Relaxed structures: MgSb on amorphous SiO2

The learned potential PET-MAD made the oxide and the electrode by melting and quenching. DFT then relaxed the atoms toward forces of 0.1 eV/Å.

A periodic stack of oxide and electrode (Mg23O68Sb23Si34), relaxed in r2SCAN:
148
Lattice="10.5 0 0 0 10.5 0 0 0 26.2349" pbc="T T T"
Si 1.979 7.332 0.19
O 3.763 1.785 0.3
O 6.235 7.781 0.254
O 8.709 8.922 0.287
O 1.519 5.773 0.355
Si 4.794 8.575 0.373
O 8.126 3.071 0.511
Si 2.551 2.538 1.047
O 6.245 1.262 1.09
Si 7.639 8.017 1.067
O 1.536 8.331 1.387
O 8.454 6.668 1.545
Si 7.569 2.009 1.653
O 1.594 1.539 1.872
O 4.559 9.034 1.904
O 8.648 0.905 2.146
O 3.145 3.644 2.082
O 7.173 8.747 2.426
Si 1.296 8.879 2.912
O 10.231 9.375 2.933
O 7.097 2.773 3.029
Si 5.683 8.974 3.049
Si 8.725 6.254 3.076
Si 9.321 0.147 3.447
Si 1.495 1.212 3.459
O 9.91 5.171 3.546
O 2.096 10.183 3.51
Si 3.228 3.645 3.703
O 7.329 5.726 3.734
O 1.856 7.628 3.793
O 5.281 7.66 3.897
O 5.766 10.3 3.927
O 10.467 1.188 4.007
O 4.743 3.297 4.135
O 2.303 2.401 4.234
O 9.321 7.345 4.188
O 2.862 5.125 4.257
Si 6.238 2.816 4.384
O 8.232 10.307 4.61
Si 2.394 6.555 4.883
Si 10.031 6.065 4.974
Si 7.299 5.468 5.345
Si 6.71 10.37 5.337
O 6.344 1.559 5.447
O 6.896 3.886 5.478
Si 5.202 7.615 5.507
O 0.972 6.216 5.678
O 3.615 7.196 5.784
O 8.815 5.582 5.972
O 6.162 6.388 6.021
O 5.874 9.019 6.031
Mg 6.787 2.666 7.142
Sb 7.911 0.107 8.018
Sb 1.62 3.764 8.597
Sb 4.671 3.961 8.74
Sb 8.058 7.405 8.883
Mg 9.873 1.945 8.966
Sb 8.04 4.197 9.129
Mg 10.432 5.847 9.432
Mg 5.33 6.847 9.547
Mg 5.783 1.432 9.713
Sb 4.281 9.552 9.695
Mg 2.463 1.229 9.938
Mg 7.688 9.918 10.843
Sb 0.081 10.361 10.911
Mg 2.584 4.695 11.176
Mg 5.784 4.057 11.425
Mg 2.536 8.325 11.52
Sb 7.737 7.247 11.9
Mg 8.923 4.314 12.051
Sb 0.488 6.472 12.165
Sb 4.857 6.495 12.427
Mg 4.528 10.335 12.428
Sb 3.092 2.276 12.529
Sb 7.079 1.798 12.628
Sb 0.078 2.036 12.771
Mg 10.434 9.243 13.467
Mg 6.964 9.691 14.116
Sb 2.655 9.038 14.368
Mg 5.017 2.508 14.579
Mg 7.003 6.499 14.801
Mg 10.436 6.405 15.017
Mg 1.992 1.403 15.168
Mg 9.21 1.552 15.332
Sb 1.807 4.381 15.715
Sb 8.949 8.79 15.826
Sb 4.705 10.449 15.825
Sb 8.606 4.384 15.862
Mg 3.436 6.801 15.886
Sb 5.364 4.646 16.248
Sb 0.323 1.036 17.55
Mg 2.739 10.087 17.8
Sb 1.061 3.744 18.407
Mg 3.716 4.838 18.49
Sb 9.196 5.253 18.525
Mg 10.278 8.026 18.469
Sb 2.615 7.4 18.636
O 3.166 10.236 19.704
O 7.54 0.252 20.22
O 9.713 8.981 20.306
O 4.462 4.459 20.378
Si 4.174 8.576 20.364
O 2.884 2.273 20.489
O 5.453 2.046 20.728
O 5.145 7.12 20.654
O 5.339 9.769 20.661
Si 2.678 0.706 20.873
Si 6.157 0.621 21.045
Si 4.189 2.987 21.133
Si 8.322 9.616 21.056
O 1.127 0.373 21.199
Si 4.886 5.741 21.413
Si 0.123 9.7 21.569
O 7.361 8.496 21.718
O 3.355 8.553 21.804
O 3.577 0.557 22.248
O 9.263 10.347 22.184
O 6.097 5.027 22.305
O 3.595 5.848 22.411
O 6.766 0.875 22.57
O 0.71 8.609 22.589
O 3.812 3.3 22.679
Si 3.775 9.595 22.96
Si 6.678 8.391 23.215
O 5.326 9.311 23.385
Si 3.462 4.665 23.522
O 6.126 6.998 23.758
Si 6.144 5.405 23.928
Si 7.164 1.466 24.028
O 8.143 2.767 24.044
O 8.001 8.638 24.101
Si 1.121 8.959 24.128
O 2.623 9.59 24.121
O 1.995 4.718 24.193
O 4.721 4.879 24.555
O 10.405 9.861 24.731
O 5.759 1.766 24.798
O 7.372 4.979 24.899
O 7.994 0.48 25.012
O 1.191 7.653 25.045
Si 8.831 9.615 25.067
Si 8.444 3.794 25.288
O 9.971 4.409 25.286
Si 1.089 4.571 25.553
O 4.889 10.006 25.851
Si 5.154 1.082 26.142
O 1.582 3.191 26.193
O 3.582 7.588 26.172

A periodic stack of oxide and electrode (Mg23O68Sb23Si34), relaxed in r2SCAN:
148
Lattice="10.5 0 0 0 10.5 0 0 0 27.1279" pbc="T T T"
O 1.178 6.494 0.064
O 3.441 0.631 0.204
O 2.42 4.203 0.779
O 5.083 9.237 1.022
O 9.794 8.146 1.224
Si 6.465 8.427 1.153
Si 0.286 6.876 1.378
O 7.627 9.489 1.484
Si 4.023 10.36 1.477
O 9.972 5.49 1.623
O 9.863 0.184 2.118
O 1.46 1.956 2.071
O 2.766 9.53 2.086
Si 2.192 3.427 2.214
Si 9.074 9.27 2.173
O 4.736 0.973 2.424
O 6.309 7.315 2.353
O 9.644 2.896 2.572
O 1.238 7.36 2.614
Si 0.027 1.518 2.762
Si 10.108 4.439 2.858
O 3.571 3.197 3.029
O 3.759 7.207 2.993
Si 2.508 8.246 3.04
O 1.214 4.332 3.145
Si 5.222 7.615 3.516
Si 4.334 1.919 3.676
O 8.807 8.704 3.676
O 5.28 9.244 3.888
O 9.298 5.191 3.998
O 0.283 1.083 4.315
O 2.384 8.904 4.519
O 3.408 0.996 4.63
O 5.554 2.513 4.595
O 8.251 2.473 4.858
O 5.477 7.24 5.102
O 7.024 4.768 5.238
Si 6.824 3.141 5.346
Si 8.598 8.594 5.298
Si 8.556 5.396 5.41
Si 2.933 10.158 5.391
Si 5.596 8.86 5.476
O 8.63 7.002 5.713
Si 0.145 0.442 5.81
O 7.139 9.207 5.802
O 9.748 9.588 5.876
O 1.668 0.088 6.318
O 4.286 9.584 6.264
Si 8.895 2.762 6.374
O 9.348 4.336 6.407
O 9.981 1.634 6.726
O 7.285 2.758 6.961
Mg 4.014 9.874 8.427
Mg 6.996 2.929 9.11
Sb 4.964 5.261 9.5
Sb 9.023 8.646 9.483
Sb 4.474 1.885 9.573
Sb 5.849 8.249 9.705
Sb 1.72 4.664 9.815
Sb 8.765 5.128 9.755
Sb 1.956 9.051 10.232
Mg 1.588 1.5 10.307
Sb 9.046 1.192 10.351
Mg 0.296 6.868 10.974
Mg 4.479 10.193 11.345
Mg 10.207 3.617 11.663
Mg 6.742 5.502 11.685
Mg 3.829 4.008 11.775
Mg 7.766 9.098 11.875
Mg 1.805 9 13.134
Mg 8.342 1.462 13.245
Sb 2.119 2.204 13.476
Sb 3.341 6.557 13.5
Sb 9.749 7.681 13.657
Sb 5.951 10.317 13.73
Sb 6.296 3.44 13.843
Sb 6.178 7.328 13.911
Sb 10.216 3.276 14.598
Mg 8.261 5.534 14.884
Mg 0.96 5.826 14.892
Mg 3.688 4.073 15.019
Sb 2.704 0.117 15.474
Sb 8.735 10.461 15.939
Mg 5.28 1.372 15.972
Mg 3.383 7.651 16.085
Mg 9.837 7.907 16.666
Mg 6.772 8.323 16.668
Mg 6.572 3.882 16.769
Sb 0.687 0.592 17.417
Mg 0.729 3.523 17.596
Sb 1.395 6.286 17.678
Sb 3.805 3.449 17.836
Sb 8.017 5.989 17.784
Sb 7.515 1.543 17.894
Sb 4.641 8.651 18.505
Mg 1.864 8.817 18.535
Mg 5.222 5.925 18.708
Mg 5.039 0.876 18.899
O 10.476 3.43 19.729
O 2.162 2.365 20.798
O 5.729 5.837 20.778
O 4.642 1.17 20.913
Si 0.557 2.35 20.903
O 0.046 0.825 21.039
Si 9.867 4.424 20.965
O 8.253 4.481 20.979
O 10.323 8.584 21.061
O 10.438 5.906 21.335
Si 3.601 2.401 21.463
Si 7.259 5.656 21.472
O 4.316 3.814 21.568
O 8.098 7.028 21.605
Si 9.706 7.271 21.828
Si 10.44 9.98 21.93
O 10.471 3.35 22.063
Si 5.012 5.136 22.147
Si 4.617 0.489 22.453
O 3.888 9.559 22.585
O 6.498 5.074 22.84
O 9.057 9.983 22.811
O 3.569 1.677 22.936
O 1.261 9.841 22.879
O 3.937 5.842 23.092
O 6.012 0.582 23.251
O 9.852 7.633 23.44
Si 2.615 9.346 23.614
Si 8.949 8.878 24.032
O 2.554 7.795 24.067
O 10.228 1.874 24.381
O 7.517 8.189 24.353
Si 3.609 6.63 24.482
Si 6.149 0.722 24.886
O 2.947 10.215 24.926
O 5.008 7.308 24.958
O 7.639 1.271 25.254
O 9.418 9.831 25.289
Si 9.25 0.972 25.39
O 4.862 1.587 25.389
Si 6.28 8.198 25.408
O 5.893 9.763 25.527
O 2.163 2.083 25.629
O 2.965 5.603 25.575
Si 0.601 2.502 25.664
Si 3.365 1.02 25.789
O 0.706 4.113 25.925
O 10.06 1.653 26.681
Si 1.823 5.091 26.65
O 6.745 7.682 26.87

A periodic stack of oxide and electrode (Mg23O68Sb23Si34), relaxed in r2SCAN:
148
Lattice="10.5 0 0 0 10.5 0 0 0 27.2727" pbc="T T T"
Si 3.219 5.264 0.018
O 0.951 1.998 0.236
Si 1.955 9.476 0.199
Si 0.585 6.686 0.429
O 1.661 5.465 0.476
O 1.39 8.052 0.659
O 4.031 4.426 1.178
O 6.51 8.042 1.228
Si 4.1 2.794 1.33
O 1.958 10.44 1.5
O 9.951 6.643 1.586
Si 1.474 1.475 1.688
O 5.385 2.149 2.074
O 2.752 2.356 2.137
O 7.069 0.001 2.288
Si 6.918 8.88 2.548
O 0.28 1.554 2.808
Si 6.353 1.275 3.019
Si 9.522 7.099 3.069
O 8.386 8.292 3.067
O 5.591 8.737 3.518
O 7.412 2.328 3.671
O 8.815 5.824 3.78
O 0.447 7.291 3.913
O 10.467 3.753 4.186
O 5.591 0.631 4.307
Si 0.09 2.147 4.298
O 3.189 10.314 4.377
Si 4.745 9.744 4.507
O 4.565 3.843 4.652
Si 9.5 4.865 4.863
O 2.28 5.297 4.971
O 1.352 1.651 5.163
Si 7.799 2.578 5.225
Si 1.246 6.582 5.175
O 9.266 1.662 5.269
Si 3.795 5.016 5.527
O 8.319 4.064 5.595
Si 2.616 0.694 5.651
O 4.452 6.447 5.798
O 10.405 5.809 5.895
O 2.154 7.686 5.906
O 4.625 8.991 5.928
Si 4.856 2.868 5.976
O 3.859 1.629 6.143
O 6.431 2.447 6.121
Si 3.729 7.754 6.558
O 4.16 4.091 6.937
O 1.933 10.439 6.874
Mg 10.485 0.618 6.973
Mg 9.549 6.038 7.945
Sb 9.755 8.792 8.604
Mg 1.871 9.979 8.832
Mg 4.263 4.949 8.867
Sb 7.192 4.907 8.991
Sb 3.594 7.763 9.059
Sb 7.184 10.004 9.115
Sb 1.236 4.767 9.204
Sb 0.232 2.057 9.323
Mg 7.973 2.216 10.049
Mg 6.289 7.399 10.004
Mg 9.267 5.079 10.966
Mg 10.302 8.821 11.36
Mg 1.55 0.969 11.823
Mg 2.288 5.23 11.784
Mg 6.698 9.883 11.931
Sb 4.357 0.706 12.838
Sb 4.73 3.894 12.759
Sb 8.374 3.098 12.98
Sb 5.097 7.449 12.98
Sb 8.59 7.066 13.079
Sb 1.732 7.662 13.155
Sb 0.874 3.278 13.273
Sb 8.991 10.495 13.454
Mg 6.546 1.424 14.601
Mg 6.899 4.991 14.605
Mg 0.103 5.683 14.816
Mg 3.526 5.801 14.897
Mg 3.31 2.621 14.997
Mg 3.912 9.348 15.092
Mg 7.27 8.599 15.319
Mg 0.622 9.322 15.328
Mg 0.254 2.446 15.909
Sb 5.415 4.451 17.046
Sb 2.471 0.875 17.163
Sb 2.56 7.607 17.192
Sb 5.622 0.875 17.277
Sb 2.291 4.506 17.32
Sb 9.49 4.592 17.287
Sb 9.432 8.054 17.319
Sb 9.132 0.732 17.544
Sb 5.46 8.307 17.531
Mg 7.324 6.296 17.923
Mg 7.234 2.983 18.59
Mg 1.058 9.352 18.681
Si 9.867 0.957 20.096
O 0.167 2.38 20.302
O 7.057 2.709 20.429
O 0.457 10.145 20.486
O 0.802 7.541 20.859
O 1.325 4.771 21.067
O 8.719 0.834 21.236
O 6.118 0.312 21.323
Si 7.228 1.54 21.45
Si 0.575 3.364 21.503
Si 0.547 8.962 21.656
Si 1.333 6.251 21.752
O 2.799 6.723 22.289
O 4.442 8.847 22.273
O 9.804 3.846 22.431
O 9.64 8.923 22.384
O 1.5 2.468 22.517
Si 5.702 9.831 22.537
O 1.823 9.126 22.659
O 7.008 8.921 22.888
O 7.131 1.991 23.043
O 0.303 6.186 23.024
Si 3.14 8.175 22.959
Si 8.496 8.947 23.501
Si 10.201 4.822 23.678
O 5.3 0.285 23.805
Si 1.406 2.594 24.128
Si 6.162 1.594 24.269
O 8.678 7.655 24.421
O 8.71 10.246 24.435
O 0.937 4.114 24.467
O 3.389 7.956 24.553
O 5.255 2.85 24.74
O 8.987 5.126 24.699
O 0.31 1.649 24.841
O 2.795 2.161 24.792
Si 8.908 6.526 25.517
Si 3.928 2.908 25.645
O 6.902 1.158 25.651
Si 8.132 0.161 25.888
O 3.42 4.415 25.928
O 5.645 8.19 25.935
Si 4.048 8.025 26.029
Si 0.268 1.08 26.343
O 10.324 6.7 26.284
O 0.99 10.129 26.353
O 7.692 6.646 26.585
O 7.829 9.319 26.722
O 9.227 0.946 26.763
O 3.429 9.281 26.848
Si 6.901 8.025 26.932
O 3.812 6.717 26.956
O 4.109 2.186 27.094

A periodic stack of oxide and electrode (Mg23O68Sb23Si34), relaxed in r2SCAN:
148
Lattice="10.5 0 0 0 10.5 0 0 0 26.4915" pbc="T T T"
Si 1.073 2.688 0.05
O 2.933 9.084 0.136
Si 7.104 4.437 0.325
O 5.792 5.378 0.267
Si 4.275 5.765 0.684
O 10.267 3.303 0.797
O 8.412 5.21 0.897
O 2.292 2.549 1.068
O 7.765 9.237 1.069
O 6.891 3.165 1.296
O 0.449 5.718 1.542
O 4.199 7.164 1.492
Si 9.754 4.624 1.581
Si 3.182 8.414 1.607
O 3.737 4.637 1.693
O 4.644 2.184 2.109
Si 3.34 3.146 2.132
O 1.774 7.911 2.218
O 9.638 7.819 2.343
Si 8.722 9.137 2.358
O 9.672 10.433 2.438
Si 0.509 6.995 2.547
Si 6.108 2.651 2.605
O 3.819 9.535 2.56
O 9.45 4.385 3.184
O 6.996 1.505 3.343
O 0.561 1.853 3.425
O 2.726 3.247 3.623
O 5.869 3.842 3.705
O 7.788 9.178 3.679
Si 10.26 0.515 3.823
O 7.209 6.603 3.905
O 0.52 6.333 4.048
Si 4.151 9.632 4.137
O 4.54 0.662 4.495
Si 1.534 2.597 4.498
Si 10.221 4.985 4.487
Si 6.877 8.131 4.466
O 5.361 8.598 4.48
O 0.604 9.92 4.625
O 9.104 0.906 4.879
Si 7.63 1.45 4.856
O 0.673 3.859 5.145
O 2.925 9.271 5.078
Si 6.17 3.709 5.296
O 7.62 2.976 5.415
Si 7.568 6.14 5.444
O 2.006 1.456 5.531
O 9.106 5.52 5.654
Si 1.754 10.239 5.801
O 6.668 0.624 5.887
Si 5.079 1.126 5.954
O 5.07 2.761 6.012
O 6.404 5.156 5.963
O 7.404 7.687 5.998
O 4.471 0.368 7.21
Mg 9.65 5.675 7.808
Mg 2.783 10.222 8.171
Mg 5.856 9.947 8.259
Sb 4.043 5.121 8.94
Sb 1.025 4.386 9.31
Sb 7.349 5.02 9.261
Sb 4.289 7.97 9.6
Sb 0.393 0.44 9.776
Sb 0.431 7.552 9.778
Sb 7.731 0.643 9.965
Mg 9.111 3.11 10.385
Sb 4.32 1.04 10.511
Mg 5.32 3.813 10.963
Sb 8.382 7.01 11.008
Mg 2.481 5.909 11.328
Mg 6.328 8.967 11.337
Mg 2.365 9.256 11.346
Mg 1.561 2.458 11.37
Mg 9.62 10.385 12.313
Mg 6.878 1.561 12.689
Sb 9.517 2.636 13.274
Mg 8.73 5.398 13.303
Mg 3.753 1.164 13.465
Sb 2.774 3.869 13.51
Sb 3.265 7.579 13.607
Sb 5.793 4.246 13.72
Sb 7.505 9.236 14.023
Sb 1.505 9.944 14.198
Mg 5.98 6.95 14.556
Sb 0.554 5.019 14.989
Sb 5.99 0.783 15.314
Mg 3.99 9.439 15.731
Mg 8.204 2.604 15.943
Mg 1.247 2.5 16.02
Mg 1.497 7.447 15.964
Mg 9.572 9.493 15.987
Sb 7.886 5.461 16.183
Mg 5.264 5.276 17.396
Sb 3.689 2.843 17.467
Sb 9.896 1.165 17.692
Sb 9.644 7.105 17.662
Sb 3.649 7.607 17.699
Mg 2.064 0.927 18.878
O 5.922 5.297 19.119
Mg 1.471 6.428 19.109
Mg 10.389 9.339 19.247
Si 3.003 3.571 19.728
Sb 2.656 8.895 20.081
O 1.677 4.703 20.185
O 1.874 2.384 20.367
Si 5.775 4.546 20.467
O 6.938 3.371 20.585
O 9.704 3.524 20.615
O 4.26 3.891 20.71
Si 0.788 3.504 20.954
O 9.844 9.524 21.246
Si 8.303 2.972 21.306
O 8.49 1.35 21.381
O 8.07 7.321 21.525
O 5.972 5.592 21.722
Si 9.085 8.355 22.209
Si 9.213 0.256 22.272
Si 6.868 6.67 22.465
O 0.886 3.394 22.554
O 8.167 3.464 22.832
O 6.076 7.963 23.036
O 8.318 9.593 22.994
O 10.094 7.592 23.206
O 10.174 0.891 23.414
O 1.859 5.462 23.63
O 7.615 5.938 23.702
Si 0.85 4.239 23.923
Si 8.266 4.501 24.051
O 2.692 7.82 24.248
O 4.37 9.806 24.231
O 9.849 4.691 24.309
Si 5.705 8.819 24.344
Si 10.337 7.938 24.792
O 0.561 9.388 24.844
Si 2.188 6.426 24.87
Si 10.4 0.35 24.962
O 6.812 9.651 25.115
O 1.468 3.561 25.24
Si 3.601 8.736 25.206
O 7.487 3.911 25.331
O 0.745 6.833 25.527
O 4.983 7.849 25.451
O 8.915 8.079 25.54
O 8.997 0.238 25.741
O 0.829 1.244 25.882
O 3.224 5.809 25.93
Si 8.11 9.417 25.999

A periodic stack of oxide and electrode (Mg23O68Sb23Si34), relaxed in r2SCAN:
148
Lattice="10.5 0 0 0 10.5 0 0 0 27.0421" pbc="T T T"
O 6.046 4.515 0.142
Si 1.031 6.056 0.225
O 1.545 1.782 0.5
Si 0.629 3.14 0.649
O 7.566 9.823 0.624
O 4.998 8.123 0.726
O 1.239 4.601 0.914
O 1.174 9.682 0.903
O 0.608 7.137 1.347
Si 6.002 5.221 1.594
O 7.279 6.281 1.736
O 10.019 2.981 1.831
O 4.551 5.894 1.871
Si 1.32 8.456 1.969
Si 4.364 7.506 2.083
O 2.853 8.039 2.232
Si 7.886 10.091 2.165
O 9.414 0.079 2.359
O 6.905 0.849 2.546
O 6.514 4.413 2.948
O 7.641 8.807 3.114
Si 7.648 5.622 3.223
Si 9.885 3.568 3.347
O 9.132 5 3.371
O 5.147 7.96 3.41
O 0.614 8.917 3.36
Si 10.371 10.333 3.649
O 1.039 0.97 3.777
Si 6.181 1.027 3.946
O 4.604 1.381 3.939
O 0.884 3.604 4.018
Si 6.546 8.181 4.222
O 9.108 2.509 4.28
O 7.276 6.686 4.378
O 6.228 9.992 4.634
Si 1.23 2.224 4.803
O 9.441 0.024 4.986
O 6.854 1.911 5.083
Si 4.019 1.367 5.47
O 2.674 2.208 5.453
Si 9.253 1.545 5.609
O 6.039 8.184 6.008
O 4.066 10.298 5.98
O 0.284 1.981 6.13
Si 5.605 9.761 6.189
O 4.906 2.228 6.517
Si 6.671 1.912 6.798
O 8.369 1.748 6.903
O 6.382 0.249 7.178
Sb 9.572 7.126 7.724
Mg 6.787 7.051 7.782
Mg 3.957 3.089 8.056
Mg 1.016 2.2 8.321
Sb 6.635 4.112 8.29
Sb 1.857 4.989 8.469
Mg 9.455 4.658 9.236
Sb 3.35 0.751 9.519
Mg 4.372 5.489 9.708
Sb 9.416 1.629 10.019
Sb 5.37 8.001 10.297
Sb 9.916 8.207 10.255
Mg 7.614 10.075 10.747
Mg 7.29 3.279 10.919
Mg 1.069 10.462 10.987
Mg 1.033 5.973 11.102
Sb 3.895 2.972 11.231
Mg 7.685 7.23 11.806
Sb 9.14 4.873 12.335
Sb 6.031 1.495 12.652
Mg 9.703 1.861 12.874
Mg 4.645 7.363 13.039
Sb 1.869 3.039 13.228
Sb 8.517 9.693 13.625
Sb 2.083 5.955 13.81
Sb 1.2 9.687 13.88
Mg 7.447 3.513 14.433
Mg 9.809 7.069 14.358
Sb 6.858 6.262 14.648
Mg 4.241 2.158 14.745
Sb 4.154 9.517 14.91
Mg 6.769 0.39 15.424
Mg 1.492 1.399 15.602
Mg 4.241 5.448 15.86
Mg 1 4.702 16.236
Mg 9.53 9.761 16.303
Sb 9.538 2.553 16.515
Sb 6.315 2.83 17.155
Sb 3.174 2.961 17.301
Sb 10.482 7.216 17.334
Sb 3.378 7.892 17.255
Mg 4.458 0.274 17.544
Sb 6.372 7.018 17.556
Mg 8.482 4.93 17.731
Sb 7.106 9.827 18.053
Mg 8.728 8.029 19.364
O 9.078 4.423 19.766
O 1.021 2.937 20.191
O 1.021 5.663 20.193
Si 0.165 4.29 20.403
O 2.251 0.509 21.18
O 2.283 8.147 21.219
Si 8.497 4.72 21.337
Si 1.356 1.886 21.407
O 8.469 6.362 21.423
Si 1.738 6.579 21.377
O 9.386 8.684 21.4
O 10.356 1.157 21.582
O 9.951 4.232 21.925
O 2.881 5.542 21.893
O 7.176 4.069 21.964
Si 2.142 9.59 22.034
Si 9.832 10.19 22.093
Si 9.483 7.275 22.343
O 0.502 6.771 22.407
O 2.117 2.928 22.498
O 4.633 3.688 22.745
O 0.677 9.619 22.802
O 8.424 10.471 22.798
Si 3.096 4.235 22.864
Si 6.189 3.445 23.139
O 6.585 1.864 23.297
O 3.149 9.764 23.284
Si 7.843 1.018 23.876
O 8.989 7.161 23.863
O 9.064 2.026 24.27
O 2.854 4.967 24.329
O 6.45 4.153 24.559
O 2.287 7.723 24.557
Si 2.725 9.301 24.791
Si 3.033 6.376 25.147
O 7.55 0.15 25.203
O 4.596 6.763 25.366
Si 9.118 6.838 25.469
O 1.665 10.325 25.503
O 6.517 8.385 25.673
O 4.045 9.328 25.709
Si 9.318 2.233 25.858
O 8.027 5.705 25.866
Si 7.152 4.345 26.007
O 0.012 6.212 26.007
O 8.997 8.347 26.077
O 10.476 3.294 26.201
Si 5.026 8.123 26.162
Si 7.713 9.341 26.159
O 7.959 2.971 26.392
O 9.903 0.816 26.495
O 2.501 6.3 26.663
Si 0.963 0.38 26.884

A periodic stack of oxide and electrode (Mg23O68Sb23Si34), relaxed in r2SCAN:
148
Lattice="10.5 0 0 0 10.5 0 0 0 24.9716" pbc="T T T"
Si 6.194 5.043 0.187
Si 3.353 6.099 0.314
O 8.582 2.916 0.434
O 4.928 5.937 0.558
O 2.598 4.738 0.82
Si 3.612 0.374 0.947
Si 10.407 7.248 0.91
O 8.782 7.374 0.898
O 4.971 9.955 0.913
O 0.241 5.665 0.999
O 7.552 10.107 0.954
O 2.936 7.379 1.19
O 0.518 3 1.284
O 2.33 9.954 1.272
O 7.233 5.174 1.426
Si 1.175 4.475 1.557
Si 9.499 2.555 1.726
Si 7.933 6.512 1.983
Si 2.222 8.545 2.036
O 3.7 1.55 2.062
O 0.655 8.093 2.102
O 9.346 0.985 2.214
Si 7.866 0.27 2.397
O 6.912 1.548 2.632
O 6.778 7.404 2.671
O 9.019 3.517 2.931
O 9.098 6.232 3.063
O 1.27 4.529 3.177
O 5.193 3.373 3.404
O 3.008 8.851 3.447
Si 4.019 2.189 3.536
O 7.536 9.707 3.606
O 3.077 6.384 3.933
Si 6.319 2.277 3.957
Si 6.904 8.246 4.048
O 2.635 2.578 4.278
O 5.074 1.275 4.448
Si 1.434 3.634 4.537
Si 3.741 7.811 4.462
Si 9.002 3.507 4.553
Si 9.252 6.456 4.648
O 5.332 8.157 4.632
O 7.596 2.703 4.894
O 0.006 2.931 4.928
O 0.329 6.841 4.95
O 8.061 7.545 5.004
Si 1.887 6.328 5.109
O 8.913 4.979 5.244
O 1.825 4.792 5.633
O 2.774 7.596 5.875
Sb 6.033 4.917 7.711
Mg 2.527 8.12 7.88
Sb 2.211 0.396 7.998
Sb 4.908 1.802 8.107
Sb 6.258 9.727 8.489
Mg 8.277 6.456 8.555
Sb 10.293 8.522 8.758
Sb 3.528 5.623 8.899
Sb 9.921 3.854 9.054
Mg 10.204 0.978 9.49
Mg 2.28 3.01 9.462
Mg 7.102 3.124 9.712
Mg 5.538 7.397 10.009
Mg 0.467 6.182 10.225
Mg 3.85 10.453 10.292
Sb 7.525 0.379 10.798
Sb 7.939 6.583 11.405
Mg 9.738 9.1 11.498
Mg 3.692 5.498 11.744
Mg 9.371 3.877 11.944
Sb 3.421 2.374 12.121
Sb 6.219 4.405 12.147
Sb 0.633 1.298 12.369
Sb 4.2 8.514 12.41
Mg 5.632 0.575 12.955
Sb 1.165 5.455 12.958
Mg 6.905 8.343 13.31
Sb 0.42 8.111 13.862
Mg 2.448 10.123 13.939
Mg 9.479 1.673 14.638
Sb 7.477 3.858 14.653
Mg 3.308 6.844 14.655
Mg 1.872 3.104 14.796
Mg 9.748 5.576 15.125
Sb 7.386 10.451 15.261
Sb 7.174 6.789 15.643
Mg 5.759 2.139 16.126
Mg 9.319 8.548 16.19
Sb 3.883 4.467 16.339
Sb 3.388 0.769 16.391
Sb 10.19 3.309 16.744
Sb 3.415 8.449 17.036
Mg 1.472 5.366 17.581
Mg 5.326 6.464 17.677
Mg 2.233 2.691 18.062
Sb 0.839 7.98 18.285
O 6.895 9.906 19.139
O 1.742 4.312 19.214
O 8.861 1.185 19.416
O 6.037 7.05 19.61
O 1.359 1.563 19.653
O 6.387 2.077 19.801
Si 7.38 0.784 19.959
O 3.801 2.418 19.966
Si 6.407 8.623 20.04
Si 10.229 1.701 20.135
O 5.363 4.557 20.317
O 10.08 3.279 20.493
Si 5.235 2.939 20.567
Si 0.947 4.208 20.593
Si 1.16 7.198 20.73
Si 2.5 1.946 20.84
Si 5.976 5.94 20.931
O 0.579 5.694 21.116
O 2.742 7.182 21.142
O 7.58 8.408 21.201
O 5.392 9.299 21.158
O 10.346 0.687 21.378
O 7.464 5.553 21.435
O 7.349 0.45 21.583
O 1.887 3.251 21.598
O 2.949 0.717 21.757
O 0.458 8.195 21.811
O 5.066 6.695 22.044
Si 6.763 9.514 22.12
O 5.17 2.671 22.177
Si 3.61 7.353 22.491
Si 10.321 0.421 22.946
Si 8.215 5.664 22.885
O 7.568 2.811 22.987
O 8.927 7.068 23.003
O 3.466 8.907 23.041
Si 10.046 8.181 23.138
Si 2.801 10.397 23.15
O 9.321 4.52 23.303
O 9.338 9.661 23.27
Si 6.074 2.546 23.522
O 1.23 10.368 23.478
O 9.987 1.848 23.604
O 3.096 6.404 23.71
O 6.499 9.211 23.673
Si 8.925 3.031 23.825
O 6.982 5.661 23.91
O 6.091 1.12 24.23
O 3.426 0.807 24.355
O 0.413 7.847 24.467
O 5.667 3.586 24.694
Si 6.277 10.203 24.952
